Relaxed surfaces of Zr2Ge (I4/mcm)

Miller indices refer to the conventional cell with roughly a = 6.7 Å, c = 5.4 Å. A slab's termination, or an adsorbate's site, needn't be the most stable one. Unless it was free, the lattice is the bulk crystal's, which may come from another functional.

A (101) slab (6 Ge and 12 Zr atoms), relaxed in r2SCAN:
18
Lattice="5.4351 0 0 -1.3452 5.266 0 0 0 26.2879" pbc="T T F"
Zr 0.772 2.312 7.67
Ge -0.673 4.788 7.745
Zr 3.428 0.227 8.385
Zr 3.371 2.922 9.555
Ge 0.64 3.746 10.016
Zr 0.557 0.914 10.364
Zr 3.45 0.226 11.704
Ge 2.016 2.672 12.078
Zr -0.695 3.441 12.505
Zr 0.641 0.822 13.783
Ge 3.364 1.592 14.21
Zr 1.93 4.037 14.584
Zr -0.612 3.349 15.924
Ge 4.741 0.517 16.272
Zr 2.01 1.342 16.732
Zr 1.953 4.036 17.903
Ge -0.726 4.741 18.543
Zr 4.608 1.952 18.618

A (101) slab with F added as an adsorbate (1 F, 12 Ge and 24 Zr atoms), relaxed in r2SCAN with the first 18 atoms held:
37
Lattice="4.0899 5.266 0 -6.7803 5.266 0 0 0 26.2879" pbc="T T F"
Zr 0.772 2.312 6.42
Zr -0.573 7.578 6.42
Ge -6.108 4.788 6.495
Ge -0.673 4.788 6.495
Zr -3.352 5.493 7.135
Zr 2.083 5.493 7.135
Zr -2.064 2.922 8.305
Zr -3.409 8.188 8.305
Ge -4.795 3.746 8.766
Ge 0.64 3.746 8.766
Zr 0.557 0.914 9.114
Zr -0.788 6.18 9.114
Zr -3.33 5.492 10.454
Zr 2.105 5.492 10.454
Ge -3.419 2.672 10.828
Ge 2.016 2.672 10.828
Zr -0.695 3.441 11.255
Zr -2.04 8.707 11.255
Zr 0.638 0.824 12.547
Zr -0.695 6.09 12.549
Ge -3.405 6.86 12.945
Ge 2.015 6.859 12.965
Zr -3.507 4.038 13.341
Zr 1.916 4.037 13.332
Zr -0.615 3.343 14.685
Zr -1.962 8.614 14.691
Ge -2.031 5.79 15.038
Ge 3.374 5.76 15.047
Zr -4.78 6.586 15.379
Zr 0.658 6.614 15.478
Zr -3.474 4.027 16.636
Zr 2.029 3.994 16.844
Ge -6.102 4.846 17.224
Ge -0.726 4.751 17.285
Zr -0.946 1.936 17.376
Zr -2.341 7.215 17.444
F -4.001 8.027 18.496

A (101) slab with F added as an adsorbate (1 F, 12 Ge and 24 Zr atoms), relaxed in r2SCAN with the first 18 atoms held:
37
Lattice="4.0899 5.266 0 -6.7803 5.266 0 0 0 26.2879" pbc="T T F"
Zr 0.772 2.312 6.42
Zr -0.573 7.578 6.42
Ge -6.108 4.788 6.495
Ge -0.673 4.788 6.495
Zr -3.352 5.493 7.135
Zr 2.083 5.493 7.135
Zr -2.064 2.922 8.305
Zr -3.409 8.188 8.305
Ge -4.795 3.746 8.766
Ge 0.64 3.746 8.766
Zr 0.557 0.914 9.114
Zr -0.788 6.18 9.114
Zr -3.33 5.492 10.454
Zr 2.105 5.492 10.454
Ge -3.419 2.672 10.828
Ge 2.016 2.672 10.828
Zr -0.695 3.441 11.255
Zr -2.04 8.707 11.255
Zr -6.142 6.086 12.535
Zr -0.71 6.092 12.542
Ge 2.014 6.86 12.949
Ge -3.421 6.856 12.956
Zr -3.511 4.039 13.343
Zr 1.928 4.04 13.334
Zr -0.623 3.35 14.663
Zr -1.963 8.616 14.664
Ge 3.398 5.779 15.026
Ge -2.039 5.792 15.054
Zr -4.781 6.605 15.458
Zr 0.675 6.61 15.465
Zr 1.93 4.042 16.644
Zr -3.493 4.03 16.661
Ge -0.737 4.753 17.244
Ge -2.113 10.021 17.233
Zr -0.819 1.957 17.376
Zr -2.325 7.174 17.561
F -2.829 7.046 19.412

A (112) slab (8 Ge and 16 Zr atoms), relaxed in r2SCAN:
24
Lattice="5.4351 0 0 0 9.4295 0 0 0 23.5026" pbc="T T F"
Zr 0.624 2.357 7.766
Ge 1.983 4.717 8.03
Ge 1.983 9.428 8.03
Zr 4.707 5.489 8.342
Zr 4.707 8.655 8.342
Zr 3.406 2.357 9.051
Zr 1.957 7.072 9.629
Ge 3.337 0.002 10.625
Zr 0.622 0.887 10.551
Zr 0.622 3.827 10.551
Ge 3.337 4.713 10.625
Zr 4.806 7.072 11.215
Zr 3.266 2.357 12.288
Ge 4.735 4.717 12.877
Ge 4.735 9.427 12.877
Zr 2.014 5.602 12.952
Zr 2.014 8.542 12.952
Zr 0.679 2.357 13.874
Zr 4.665 7.072 14.452
Zr 3.364 0.774 15.161
Zr 3.364 3.94 15.161
Ge 0.653 0.002 15.473
Ge 0.653 4.713 15.473
Zr 2.012 7.072 15.737

A (112) slab with F added as an adsorbate (1 F, 16 Ge and 32 Zr atoms), relaxed in r2SCAN with the first 24 atoms held:
49
Lattice="-10.8702 0 0 -5.4351 -9.4295 0 0 0 23.5026" pbc="T T F"
Zr -10.246 -7.072 6.516
Zr -4.811 -7.072 6.516
Ge -8.887 -4.713 6.78
Ge -3.452 -4.713 6.78
Ge -8.887 -0.002 6.78
Ge -3.452 -0.002 6.78
Zr -11.598 -3.94 7.092
Zr -6.163 -3.94 7.092
Zr -6.163 -0.774 7.092
Zr -0.728 -0.774 7.092
Zr -12.899 -7.072 7.801
Zr -7.464 -7.072 7.801
Zr -8.913 -2.357 8.379
Zr -3.478 -2.357 8.379
Zr -15.683 -8.542 9.301
Zr -10.248 -8.542 9.301
Zr -10.248 -5.602 9.301
Zr -4.813 -5.602 9.301
Ge -12.969 -9.427 9.375
Ge -7.534 -9.427 9.375
Ge -12.969 -4.717 9.375
Ge -7.534 -4.717 9.375
Zr -11.5 -2.357 9.965
Zr -6.065 -2.357 9.965
Zr -7.587 -7.072 11.019
Zr -13.032 -7.072 11.062
Ge -6.13 -4.705 11.622
Ge -0.695 -0.01 11.622
Ge -11.58 -4.708 11.653
Zr -8.851 -3.831 11.697
Zr -3.417 -3.812 11.692
Zr -8.852 -0.903 11.692
Zr -3.416 -0.884 11.697
Ge -6.145 -0.006 11.653
Zr -10.154 -7.072 12.543
Zr -4.769 -7.072 12.536
Zr -11.636 -2.353 13.196
Zr -6.201 -2.362 13.196
Zr -7.493 -8.649 13.906
Zr -7.492 -5.495 13.906
Zr -12.92 -8.626 14.007
Zr -12.92 -5.518 14.007
Ge -10.2 -4.707 14.183
Ge -4.772 -4.703 14.177
Ge -10.207 -0.011 14.175
Ge -4.765 -0.007 14.182
Zr -8.842 -2.353 14.496
Zr -3.407 -2.362 14.496
F -12.914 -7.072 15.449

A (211) slab (8 Ge and 16 Zr atoms), relaxed in r2SCAN:
24
Lattice="5.4351 0 0 -1.3995 8.4702 0 0 0 24.1393" pbc="T T F"
Ge 2.187 5.652 7.478
Zr 0.722 0.874 7.916
Zr 3.399 3.065 8.143
Zr -0.653 6.02 8.257
Zr 1.96 8.189 8.613
Ge 0.718 3.633 8.671
Ge 4.765 1.664 10.164
Zr 2.116 5.503 10.358
Zr -0.684 7.691 10.682
Zr 2.038 2.136 10.819
Zr 4.684 4.309 11.106
Ge 2.029 8.18 11.441
Ge 0.661 6.215 12.698
Zr 4.841 1.615 13.033
Zr 2.052 3.789 13.32
Zr 3.375 6.704 13.457
Zr 1.974 0.422 13.781
Ge -0.675 4.26 13.975
Ge 3.372 2.291 15.469
Zr 0.731 6.206 15.526
Zr 3.343 8.374 15.882
Zr 0.691 2.859 15.996
Zr 3.367 5.05 16.223
Ge 1.903 0.272 16.662

A (211) slab with F added as an adsorbate (1 F, 16 Ge and 32 Zr atoms), relaxed in r2SCAN with the first 24 atoms held:
49
Lattice="4.0356 8.4702 0 -10.8702 0 0 0 0 24.1393" pbc="T T F"
Ge -3.248 5.652 6.228
Ge 2.187 5.652 6.228
Zr -10.148 0.874 6.666
Zr -4.713 0.874 6.666
Zr -7.471 3.065 6.893
Zr -2.036 3.065 6.893
Zr -6.088 6.02 7.007
Zr -0.653 6.02 7.007
Ge -4.718 3.633 7.421
Ge 0.718 3.633 7.421
Zr -3.476 8.189 7.363
Zr 1.96 8.189 7.363
Ge -6.105 1.664 8.914
Ge -0.67 1.664 8.914
Zr -3.319 5.503 9.108
Zr 2.116 5.503 9.108
Zr -6.119 7.691 9.432
Zr -0.684 7.691 9.432
Zr -8.832 2.136 9.569
Zr -3.397 2.136 9.569
Zr -6.186 4.309 9.856
Zr -0.751 4.309 9.856
Ge -3.406 8.18 10.191
Ge 2.029 8.18 10.191
Ge -4.768 6.216 11.447
Ge 0.654 6.211 11.448
Zr -6.033 1.604 11.793
Zr -0.6 1.629 11.78
Zr -8.82 3.782 12.065
Zr -3.384 3.78 12.063
Zr -7.496 6.697 12.197
Zr -2.065 6.717 12.24
Zr -8.904 0.425 12.534
Zr -3.466 0.418 12.525
Ge -6.113 4.252 12.709
Ge -0.672 4.273 12.728
Ge -7.489 2.268 14.228
Ge -2.066 2.293 14.232
Zr -4.777 6.2 14.255
Zr 0.783 6.207 14.255
Zr 3.351 8.365 14.618
Zr -4.742 2.889 14.746
Zr 0.695 2.851 14.729
Zr -2.104 8.33 14.795
Zr -7.506 5.043 14.957
Zr -2.076 5.078 14.993
Ge -8.985 0.293 15.414
Ge -3.476 0.355 15.371
F -2.088 6.697 16.279

A (211) slab with F added as an adsorbate (1 F, 16 Ge and 32 Zr atoms), relaxed in r2SCAN with the first 24 atoms held:
49
Lattice="4.0356 8.4702 0 -10.8702 0 0 0 0 24.1393" pbc="T T F"
Ge -3.248 5.652 6.228
Ge 2.187 5.652 6.228
Zr -10.148 0.874 6.666
Zr -4.713 0.874 6.666
Zr -7.471 3.065 6.893
Zr -2.036 3.065 6.893
Zr -6.088 6.02 7.007
Zr -0.653 6.02 7.007
Ge -4.718 3.633 7.421
Ge 0.718 3.633 7.421
Zr -3.476 8.189 7.363
Zr 1.96 8.189 7.363
Ge -6.105 1.664 8.914
Ge -0.67 1.664 8.914
Zr -3.319 5.503 9.108
Zr 2.116 5.503 9.108
Zr -6.119 7.691 9.432
Zr -0.684 7.691 9.432
Zr -8.832 2.136 9.569
Zr -3.397 2.136 9.569
Zr -6.186 4.309 9.856
Zr -0.751 4.309 9.856
Ge -3.406 8.18 10.191
Ge 2.029 8.18 10.191
Ge -4.779 6.218 11.443
Ge 0.654 6.22 11.47
Zr -6.029 1.624 11.772
Zr -0.596 1.619 11.786
Zr -8.82 3.785 12.08
Zr -3.381 3.79 12.062
Zr -7.506 6.698 12.218
Zr -2.069 6.703 12.198
Zr -8.902 0.427 12.516
Zr -3.461 0.432 12.527
Ge -6.093 4.264 12.719
Ge -0.678 4.259 12.734
Ge -7.494 2.268 14.201
Ge -2.042 2.289 14.232
Zr -4.697 6.243 14.261
Zr 0.667 6.204 14.315
Zr 3.329 8.344 14.631
Zr -2.087 8.371 14.625
Zr -4.738 2.868 14.73
Zr 0.698 2.888 14.766
Zr -2.153 5.065 14.933
Zr -7.48 4.983 14.954
Ge -8.989 0.301 15.396
Ge -3.537 0.254 15.407
F 1.469 4.662 15.955
